Relaxed crystal structures

RuCu3Si3 (P63/mmc), relaxed in r2SCAN:
{"group": "P6_3/mmc", "cell": {"a": 3.867, "c": 15.324}, "sites": [["Ru", "2c", "1/3", "2/3", 0.25], ["Cu", "2a", 0, 0, 0], ["Cu", "4e", 0, 0, 0.1529], ["Si", "2d", "1/3", "2/3", 0.75], ["Si", "4f", "1/3", "2/3", 0.0846]]}

RuCu3Si3 (P21/m), relaxed in r2SCAN:
{"group": "P2_1/m", "cell": {"a": 4.326, "b": 4.333, "c": 9.371, "beta": 102.6}, "sites": [["Ru", "2e", 0.7556, 0.25, 0.0041], ["Si", "2e", 0.3348, 0.25, 0.1401], ["Cu", "2e", 0.9733, 0.25, 0.2978], ["Si", "2e", 0.5485, 0.25, 0.4239], ["Cu", "2e", 0.1319, 0.25, 0.5699], ["Cu", "2e", 0.6837, 0.25, 0.7037], ["Si", "2e", 0.215, 0.25, 0.8414]]}

RuCu3Si3 (P-3m1), relaxed in r2SCAN:
{"group": "P-3m1", "cell": {"a": 4.055, "c": 12.547}, "sites": [["Ru", "2d", "1/3", "2/3", 0.1386], ["Si", "2d", "1/3", "2/3", 0.944], ["Si", "2d", "1/3", "2/3", 0.3499], ["Cu", "2d", "1/3", "2/3", 0.5403], ["Cu", "2d", "1/3", "2/3", 0.7364], ["Si", "2c", 0, 0, 0.1676], ["Cu", "2c", 0, 0, 0.3962]]}

RuCu3Si3 (P-1), relaxed in r2SCAN:
{"group": "P-1", "cell": {"a": 6.496, "b": 6.489, "c": 21.89, "alpha": 86.46, "beta": 88.65, "gamma": 78.14}, "sites": [["Ru", "2i", 0.2154, 0.2153, -0.0006], ["Ru", "2i", 0.1867, 0.7978, 0.0672], ["Ru", "2i", 0.6842, 0.2889, 0.1186], ["Ru", "2i", 0.7139, 0.6857, 0.188], ["Ru", "2i", 0.2675, 0.2447, 0.1849], ["Si", "2i", 0.8507, 0.4013, 0.0211], ["Si", "2i", 0.5932, 0.1448, 0.0213], ["Si", "2i", 0.5741, 0.661, 0.0853], ["Si", "2i", 0.3196, 0.4066, 0.0841], ["Si", "2i", 0.071, 0.1568, 0.1019], ["Si", "2i", 0.8203, 0.9051, 0.103], ["Si", "2i", 0.3443, 0.8705, 0.1641], ["Si", "2i", 0.0958, 0.6174, 0.165], ["Si", "2i", 0.9014, 0.3147, 0.2068], ["Si", "2i", 0.6321, 0.0555, 0.2076], ["Si", "2i", 0.2104, 0.0008, 0.2784], ["Si", "2i", 0.9544, 0.7387, 0.2749], ["Si", "2i", 0.6786, 0.4843, 0.2912], ["Cu", "2i", 0.4558, 0.2423, 0.289], ["Cu", "2i", 0.332, 0.621, 0.2462], ["Cu", "2i", 0.8394, 0.1048, 0.304], ["Cu", "2i", 0.0901, 0.3774, 0.3129], ["Cu", "2i", 0.5684, 0.8478, 0.3092], ["Cu", "2i", 0.5712, 0.3324, 0.3864], ["Cu", "2i", 0.8236, 0.5964, 0.3785], ["Cu", "2i", 0.0627, 0.8417, 0.3816], ["Cu", "2i", 0.3143, 0.0846, 0.382], ["Cu", "2i", 0.9445, 0.2103, 0.4155], ["Si", "2i", 0.1964, 0.4576, 0.418], ["Cu", "2i", 0.4428, 0.7057, 0.4137], ["Si", "2i", 0.6898, 0.9562, 0.4159], ["Cu", "2i", 0.688, 0.4422, 0.4846], ["Cu", "2i", 0.934, 0.6895, 0.4821], ["Cu", "2i", 0.1884, 0.9394, 0.4849], ["Cu", "2i", 0.4366, 0.1874, 0.4832]]}

RuCu3Si3 (P1), relaxed in r2SCAN:
{"group": "P1", "cell": {"a": 5.66, "b": 5.637, "c": 31.241, "alpha": 87.08, "beta": 90.6, "gamma": 89.09}, "sites": [["Ru", "1a", 0, 0, 0], ["Ru", "1a", 0.0062, 0.4903, 0.0352], ["Ru", "1a", 0.5082, 0.4789, 0.0707], ["Ru", "1a", 0.5059, -0.0321, 0.1048], ["Ru", "1a", 0.0083, -0.0389, 0.1374], ["Ru", "1a", 0.0227, 0.4545, 0.1762], ["Ru", "1a", 0.4961, 0.0078, 0.9637], ["Ru", "1a", 0.5033, 0.5177, 0.9269], ["Ru", "1a", -0.0058, 0.5339, 0.8967], ["Ru", "1a", -0.0219, 0.0477, 0.8631], ["Ru", "1a", 0.4794, 0.0408, 0.8257], ["Si", "1a", 0.356, 0.791, 0.0273], ["Si", "1a", 0.6476, 0.1854, 0.028], ["Si", "1a", 0.1748, 0.1508, 0.0703], ["Si", "1a", 0.8364, 0.806, 0.0708], ["Si", "1a", 0.8105, 0.3243, 0.1144], ["Si", "1a", 0.2151, 0.6153, 0.1144], ["Si", "1a", 0.3482, 0.1559, 0.167], ["Si", "1a", 0.6766, 0.7477, 0.1689], ["Si", "1a", 0.1896, 0.7759, 0.2139], ["Si", "1a", 0.8807, 0.0936, 0.214], ["Si", "1a", 0.2067, 0.3625, 0.9732], ["Si", "1a", 0.7973, 0.6513, 0.9733], ["Si", "1a", 0.1602, 0.8517, 0.9303], ["Si", "1a", 0.8297, 0.1938, 0.9319], ["Si", "1a", 0.3229, 0.2248, 0.888], ["Si", "1a", 0.6346, 0.8529, 0.8895], ["Si", "1a", 0.1807, 0.7108, 0.8332], ["Si", "1a", 0.6829, 0.3943, 0.8498], ["Si", "1a", 0.135, 0.2106, 0.7869], ["Si", "1a", 0.8171, 0.8836, 0.7894], ["Cu", "1a", 0.5038, 0.4374, 0.2152], ["Cu", "1a", 0.5141, -0.0176, 0.2302], ["Si", "1a", 0.1161, 0.3765, 0.2554], ["Cu", "1a", 0.827, 0.6911, 0.2504], ["Cu", "1a", 0.496, 0.5965, 0.7885], ["Cu", "1a", 0.0591, 0.5897, 0.7661], ["Si", "1a", 0.4273, 0.9888, 0.7461], ["Cu", "1a", 0.7418, 0.2753, 0.7584], ["Cu", "1a", 0.0454, -0.008, 0.2909], ["Cu", "1a", 0.4058, 0.6723, 0.2853], ["Si", "1a", 0.7868, 0.3927, 0.3043], ["Cu", "1a", 0.4265, 0.2048, 0.2954], ["Cu", "1a", 0.1056, 0.2584, 0.3556], ["Cu", "1a", 0.4958, 0.4784, 0.3567], ["Cu", "1a", 0.9329, 0.6698, 0.3533], ["Si", "1a", 0.3171, 0.8775, 0.3517], ["Cu", "1a", 0.7086, 0.056, 0.3518], ["Cu", "1a", 1.0098, 0.9424, 0.4122], ["Cu", "1a", 0.4158, 0.1458, 0.4122], ["Si", "1a", 0.8098, 0.3491, 0.4105], ["Si", "1a", 0.2147, 0.5471, 0.4135], ["Cu", "1a", 0.6095, 0.746, 0.412], ["Cu", "1a", 0.1011, 0.2209, 0.4701], ["Cu", "1a", 0.5085, 0.4142, 0.4724], ["Cu", "1a", 0.9046, 0.622, 0.4696], ["Cu", "1a", 0.3147, 0.8164, 0.471], ["Si", "1a", 0.7068, 1.0194, 0.4706], ["Cu", "1a", 0.9985, 0.89, 0.5288], ["Cu", "1a", 0.4014, 0.0928, 0.5294], ["Cu", "1a", 0.8083, 0.2931, 0.5298], ["Si", "1a", 0.1983, 0.4955, 0.5286], ["Si", "1a", 0.6066, 0.6898, 0.5302], ["Si", "1a", 0.0952, 0.1636, 0.5881], ["Cu", "1a", 0.4966, 0.3704, 0.5871], ["Cu", "1a", 0.9035, 0.5621, 0.5892], ["Cu", "1a", 0.2952, 0.7711, 0.5866], ["Cu", "1a", 0.7054, 0.965, 0.5876], ["Si", "1a", 0.9815, 0.8228, 0.6527], ["Cu", "1a", 0.3814, 1.0392, 0.6447], ["Cu", "1a", 0.8097, 0.2301, 0.6471], ["Cu", "1a", 0.1968, 0.441, 0.6454], ["Si", "1a", 0.594, 0.6532, 0.6423], ["Cu", "1a", 0.0171, 1.0047, 0.7203], ["Cu", "1a", 0.7308, 0.667, 0.7159], ["Si", "1a", 0.5059, 0.3171, 0.6954], ["Cu", "1a", 0.3056, 0.6939, 0.7023]]}

RuCu3Si3 (C2/m), relaxed in r2SCAN:
{"group": "C2/m", "cell": {"a": 8.676, "b": 2.96, "c": 69.527, "beta": 87.18}, "sites": [["Ru", "4i", 0.0619, 0, 0.0189], ["Ru", "4i", 0.4845, 0, 0.075], ["Ru", "4i", 0.6085, 0, 0.1127], ["Ru", "4i", 0.0315, 0, 0.1688], ["Ru", "4i", 0.1592, 0, 0.2064], ["Si", "4i", 0.3474, 0, 0.0093], ["Si", "4i", 0.6438, 0, 0.044], ["Si", "4i", 0.9027, 0, 0.0498], ["Si", "4i", 0.199, 0, 0.0845], ["Si", "4i", 0.8939, 0, 0.1031], ["Si", "4i", 0.1905, 0, 0.1379], ["Si", "4i", 0.4495, 0, 0.1437], ["Si", "4i", 0.7467, 0, 0.1784], ["Si", "4i", 0.4434, 0, 0.1971], ["Si", "4i", 0.7457, 0, 0.2313], ["Si", "4i", 0.0034, 0, 0.2388], ["Cu", "4i", 0.5979, 0, 0.261], ["Cu", "4i", 0.3137, 0, 0.2685], ["Cu", "4i", -0.0084, 0, 0.287], ["Cu", "4i", 0.7083, 0, 0.296], ["Si", "4i", 0.39, 0, 0.3121], ["Cu", "4i", 0.0942, 0, 0.3224], ["Cu", "4i", 0.7862, 0, 0.3387], ["Cu", "4i", 0.4988, 0, 0.3493], ["Si", "4i", 0.1775, 0, 0.3646], ["Cu", "4i", 0.8791, 0, 0.3748], ["Cu", "4i", 0.573, 0, 0.3907], ["Cu", "4i", 0.2842, 0, 0.4019], ["Si", "4i", 0.9656, 0, 0.4165], ["Cu", "4i", 0.6641, 0, 0.4271], ["Cu", "4i", 0.36, 0, 0.4425], ["Cu", "4i", 0.07, 0, 0.454], ["Si", "4i", 0.7533, 0, 0.4685], ["Cu", "4i", 0.451, 0, 0.4796], ["Cu", "4i", 0.1492, 0, 0.4935]]}

RuCu3Si3 (C2/m), relaxed in r2SCAN:
{"group": "C2/m", "cell": {"a": 8.665, "b": 2.988, "c": 68.388, "beta": 90.15}, "sites": [["Ru", "4i", 0.7224, 0, 0.0284], ["Ru", "4i", 0.8618, 0, 0.0667], ["Ru", "4i", 0.3064, 0, 0.1235], ["Ru", "4i", 0.4461, 0, 0.1618], ["Ru", "4i", 0.8926, 0, 0.2189], ["Si", "4i", 0.1308, 0, 0.0029], ["Si", "4i", 0.4408, 0, 0.0381], ["Si", "4i", 0.1434, 0, 0.0569], ["Si", "4i", 0.4535, 0, 0.0921], ["Si", "4i", 0.7151, 0, 0.098], ["Si", "4i", 0.0246, 0, 0.1332], ["Si", "4i", 0.7274, 0, 0.1519], ["Si", "4i", 0.0387, 0, 0.1871], ["Si", "4i", 0.3014, 0, 0.1932], ["Si", "4i", 0.6125, 0, 0.2274], ["Si", "4i", 0.3155, 0, 0.2474], ["Cu", "4i", 0.0334, 0, 0.2546], ["Cu", "4i", 0.7097, 0, 0.273], ["Cu", "4i", 0.4247, 0, 0.2819], ["Cu", "4i", 0.1143, 0, 0.2993], ["Si", "4i", 0.8203, 0, 0.3083], ["Cu", "4i", 0.5034, 0, 0.324], ["Cu", "4i", 0.2207, 0, 0.3354], ["Cu", "4i", 0.9257, 0, 0.3509], ["Si", "4i", 0.6271, 0, 0.3619], ["Cu", "4i", 0.3176, 0, 0.3759], ["Cu", "4i", 0.0314, 0, 0.3883], ["Cu", "4i", 0.7378, 0, 0.4028], ["Si", "4i", 0.4355, 0, 0.4147], ["Cu", "4i", 0.1286, 0, 0.4278], ["Cu", "4i", 0.8396, 0, 0.4412], ["Cu", "4i", 0.5487, 0, 0.4547], ["Si", "4i", 0.2447, 0, 0.4676], ["Cu", "4i", 0.9404, 0, 0.4803], ["Cu", "4i", 0.6492, 0, 0.4927]]}

RuCu3Si3 (P1), relaxed in r2SCAN:
{"group": "P1", "cell": {"a": 6.522, "b": 6.526, "c": 23.807, "alpha": 89.27, "beta": 90.14, "gamma": 77.11}, "sites": [["Ru", "1a", 0.215, 0.216, 0], ["Ru", "1a", 0.1893, 0.8096, 0.0632], ["Ru", "1a", 0.6919, 0.3059, 0.1089], ["Ru", "1a", 0.7139, 0.7073, 0.1724], ["Ru", "1a", 0.283, 0.2799, 0.168], ["Ru", "1a", 0.3058, 0.6998, 0.2342], ["Ru", "1a", 0.7837, 0.7845, 0.0012], ["Ru", "1a", 0.8094, 0.1923, 0.938], ["Ru", "1a", 0.306, 0.696, 0.8919], ["Ru", "1a", 0.2873, 0.2914, 0.8309], ["Ru", "1a", 0.7154, 0.7238, 0.831], ["Si", "1a", 0.851, 0.4041, 0.0196], ["Si", "1a", 0.5955, 0.1481, 0.0198], ["Si", "1a", 0.5765, 0.6741, 0.0782], ["Si", "1a", 0.3234, 0.4227, 0.0768], ["Si", "1a", 0.078, 0.174, 0.0938], ["Si", "1a", 0.8261, 0.9175, 0.0956], ["Si", "1a", 0.3493, 0.9006, 0.1522], ["Si", "1a", 0.1001, 0.6438, 0.1539], ["Si", "1a", 0.9167, 0.3386, 0.189], ["Si", "1a", 0.6424, 0.0862, 0.1898], ["Si", "1a", 0.1478, 0.597, 0.9817], ["Si", "1a", 0.4037, 0.8525, 0.9814], ["Si", "1a", 0.4212, 0.3282, 0.9234], ["Si", "1a", 0.6749, 0.5795, 0.9232], ["Si", "1a", 0.9203, 0.8276, 0.9073], ["Si", "1a", 0.1745, 0.0825, 0.9064], ["Si", "1a", 0.6475, 0.1, 0.85], ["Si", "1a", 0.8994, 0.3555, 0.8475], ["Si", "1a", 0.0809, 0.6527, 0.8134], ["Si", "1a", 0.3425, 0.9228, 0.8118], ["Si", "1a", 0.2083, 0.0703, 0.2504], ["Si", "1a", 0.9416, 0.7795, 0.2501], ["Si", "1a", 0.6722, 0.5298, 0.2628], ["Cu", "1a", 0.4414, 0.2946, 0.2661], ["Cu", "1a", 0.8395, 0.1591, 0.2754], ["Si", "1a", 0.2279, 0.5163, 0.3336], ["Cu", "1a", 0.5855, 0.8976, 0.2843], ["Cu", "1a", 0.6166, 0.3764, 0.3522], ["Cu", "1a", 0.8527, 0.64, 0.3419], ["Cu", "1a", 0.1043, 0.8979, 0.3343], ["Cu", "1a", 0.3582, 0.1316, 0.3521], ["Cu", "1a", -0.0035, 0.2724, 0.3748], ["Cu", "1a", 0.4591, 0.7416, 0.377], ["Si", "1a", 0.7403, 0.0081, 0.3742], ["Si", "1a", 0.7418, 0.5048, 0.4392], ["Cu", "1a", 0.0021, 0.749, 0.4307], ["Si", "1a", 0.2408, 0.0032, 0.4396], ["Cu", "1a", 0.4911, 0.2527, 0.4405], ["Cu", "1a", 0.1123, 0.3725, 0.4703], ["Cu", "1a", 0.3716, 0.6278, 0.4713], ["Cu", "1a", 0.6227, 0.8718, 0.4672], ["Cu", "1a", 0.8702, 0.1248, 0.468], ["Cu", "1a", 0.8727, 0.6208, 0.5322], ["Cu", "1a", 0.625, 0.3722, 0.5314], ["Cu", "1a", 0.3701, 0.1212, 0.5322], ["Cu", "1a", 0.1166, 0.872, 0.5296], ["Si", "1a", 0.2476, 0.4937, 0.5587], ["Cu", "1a", -0.0047, 0.2383, 0.5674], ["Si", "1a", 0.7471, -0.0051, 0.5597], ["Cu", "1a", 0.4987, 0.7508, 0.5634], ["Cu", "1a", 1.0012, 0.7439, 0.6231], ["Si", "1a", 0.751, 0.4887, 0.6276], ["Cu", "1a", 0.5058, 0.2396, 0.6226], ["Si", "1a", 0.2487, 0.9888, 0.6297], ["Cu", "1a", 0.3773, 0.6107, 0.6495], ["Cu", "1a", 0.129, 0.3552, 0.6563], ["Cu", "1a", 0.872, 0.1247, 0.6656], ["Cu", "1a", 0.636, 0.868, 0.653], ["Cu", "1a", 0.1323, 0.8346, 0.7206], ["Cu", "1a", 0.8806, 0.5765, 0.721], ["Cu", "1a", 0.3963, 0.1088, 0.7198], ["Cu", "1a", 0.6405, 0.3464, 0.7759], ["Si", "1a", 0.7671, 0.9574, 0.7492], ["Cu", "1a", 0.0217, 0.19, 0.7584], ["Si", "1a", 0.2847, 0.4686, 0.7367], ["Cu", "1a", 0.5125, 0.7143, 0.7374]]}

RuCu3Si3 (R3), relaxed in r2SCAN:
{"group": "R3", "cell": {"a": 6.392, "c": 7.907}, "sites": [["Ru", "3a", 0, 0, 0.135], ["Cu", "9b", 0.0339, 0.7755, 0.6051], ["Si", "9b", 0.9577, 0.2352, 0.3656]]}

RuCu3Si3 (P21/m), relaxed in r2SCAN:
{"group": "P2_1/m", "cell": {"a": 7.081, "b": 3.809, "c": 14.113, "beta": 103.55}, "sites": [["Ru", "2e", 0.0084, 0.25, 0.3734], ["Ru", "2e", 0.6068, 0.25, 0.3958], ["Cu", "2e", 0.0133, 0.25, 0.134], ["Cu", "2e", 0.1369, 0.25, 0.9827], ["Cu", "2e", 0.5591, 0.25, 0.7448], ["Cu", "2e", 0.6362, 0.25, 0.0341], ["Cu", "2e", 0.712, 0.25, 0.2149], ["Cu", "2e", 0.9323, 0.25, 0.753], ["Si", "2e", 0.2209, 0.25, 0.6747], ["Si", "2e", 0.279, 0.25, 0.3028], ["Si", "2e", 0.3608, 0.25, 0.4898], ["Si", "2e", 0.4201, 0.25, 0.8796], ["Si", "2e", 0.7926, 0.25, 0.8994], ["Si", "2e", 0.8943, 0.25, 0.5232]]}

RuCu3Si3 (P21/m), relaxed in r2SCAN:
{"group": "P2_1/m", "cell": {"a": 4.274, "b": 5.061, "c": 41.325, "beta": 88.04}, "sites": [["Ru", "2e", 0.2388, 0.75, 0.0302], ["Ru", "2e", 0.9358, 0.25, 0.0666], ["Ru", "2e", 0.4136, 0.75, 0.127], ["Ru", "2e", 0.1146, 0.25, 0.1632], ["Ru", "2e", 0.6187, 0.75, 0.2226], ["Si", "4f", 0.7428, -0.0039, 0.0202], ["Si", "4f", 0.4327, 0.0036, 0.0769], ["Si", "4f", 0.9199, -0.0031, 0.1173], ["Si", "4f", 0.6135, 0.0032, 0.1734], ["Si", "4f", 0.1094, -0.0006, 0.2149], ["Cu", "2e", 0.3888, 0.25, 0.2555], ["Si", "2e", 0.385, 0.75, 0.2757], ["Cu", "4f", 0.8823, 0.0036, 0.272], ["Si", "2e", 0.7182, 0.25, 0.3217], ["Cu", "2e", 0.7035, 0.75, 0.324], ["Cu", "4f", 0.2126, 0.0049, 0.3218], ["Si", "2e", 0.3557, 0.75, 0.374], ["Cu", "2e", 0.3766, 0.25, 0.3725], ["Cu", "4f", 0.8689, -0.0009, 0.3734], ["Si", "2e", 0.7005, 0.25, 0.424], ["Cu", "2e", 0.6836, 0.75, 0.4245], ["Cu", "4f", 0.1905, 0.0008, 0.4237], ["Si", "2e", 0.3274, 0.75, 0.4746], ["Cu", "2e", 0.3479, 0.25, 0.4744], ["Cu", "4f", 0.8396, -0.0007, 0.4749]]}
